Relaxed point defects in MgPt7 (Fm-3m)

Each is one defect in a periodic cell, named by the atoms that it adds and removes. Nearby atoms may have rearranged, and its site needn't be the most stable one. Unless it was free, the lattice is the bulk crystal's, which may come from another functional.

One Pt vacancy (Mg6Pt41), relaxed in r2SCAN:
47
Lattice="7.8669 3.9334 -3.9334 3.9334 -7.8669 -3.9334 -7.8669 3.9334 -3.9334" pbc="T T T"
Pt 3.937 -1.942 -9.841
Pt 1.976 0.044 -9.835
Pt 1.972 3.896 -9.833
Pt 0.003 -3.924 -7.857
Mg 3.933 -3.93 -7.863
Pt 7.864 -3.923 -7.858
Pt 1.98 -1.947 -7.879
Pt 5.889 -1.949 -7.884
Mg 0 0 -7.867
Pt 3.936 0.067 -7.934
Pt -1.98 1.947 -7.855
Pt 1.976 1.968 -7.911
Pt -0.003 3.924 -7.877
Mg -3.933 -3.855 -7.788
Pt -1.976 -1.968 -7.823
Pt 9.839 -1.968 -7.829
Pt 3.93 -5.908 -5.875
Pt 1.978 -3.951 -5.882
Pt -1.972 -3.896 -5.901
Pt 5.887 -3.945 -5.88
Pt 0.015 -1.97 -5.897
Pt 3.933 -1.967 -5.9
Pt 7.852 -1.963 -5.904
Pt -1.976 -0.044 -5.899
Pt 1.98 0.012 -5.92
Pt 5.889 0.017 -5.918
Pt -3.937 1.942 -5.893
Pt 0 1.987 -5.88
Pt 3.937 1.974 -5.925
Pt -1.967 3.933 -5.9
Pt 1.973 3.927 -5.917
Pt -1.972 -1.966 -3.971
Mg -3.933 -0.079 -4.012
Pt 3.931 -4 -3.867
Mg 0 -3.933 -3.933
Pt 1.978 -1.985 -3.916
Pt 0.003 -0.01 -3.943
Mg 3.933 -0.004 -3.937
Pt -1.973 1.95 -3.94
Pt -5.9 1.967 -3.933
Pt 1.967 1.967 -3.933
Pt 5.907 1.984 -3.927
Pt -1.967 0 -1.967
Pt -3.933 1.931 -2.002
Pt 3.933 1.947 -1.987
Pt 0 -1.931 -1.931
Pt 1.96 0.007 -1.95
